Relaxed crystal structures

SrC2 (I4/mmm), relaxed in HSE06:
{"group": "I4/mmm", "cell": {"a": 4.108, "c": 6.786}, "sites": [["Sr", "2a", 0, 0, 0], ["C", "4e", 0, 0, 0.4079]]}

PrCO (C2/m), relaxed in HSE06:
{"group": "C2/m", "cell": {"a": 7.019, "b": 3.931, "c": 7.259, "beta": 96.17}, "sites": [["Pr", "4i", 0.1861, 0, 0.2083], ["C", "4i", 0.4538, 0, 0.5686], ["O", "4i", 0.15, 0, 0.8776]]}

Rb2PtC2 (P-3m1), relaxed in HSE06:
{"group": "P-3m1", "cell": {"a": 5.432, "c": 5.214}, "sites": [["Rb", "2d", "1/3", "2/3", 0.2782], ["Pt", "1a", 0, 0, 0], ["C", "2c", 0, 0, 0.3791]]}

Lu2(CN2)3 (R32), relaxed in HSE06:
{"group": "R32", "cell": {"a": 6.278, "c": 14.872}, "sites": [["Lu", "6c", 0, 0, 0.1736], ["C", "9d", 0.2849, 0, 0], ["N", "18f", 0.0069, 0.4304, 0.5917]]}
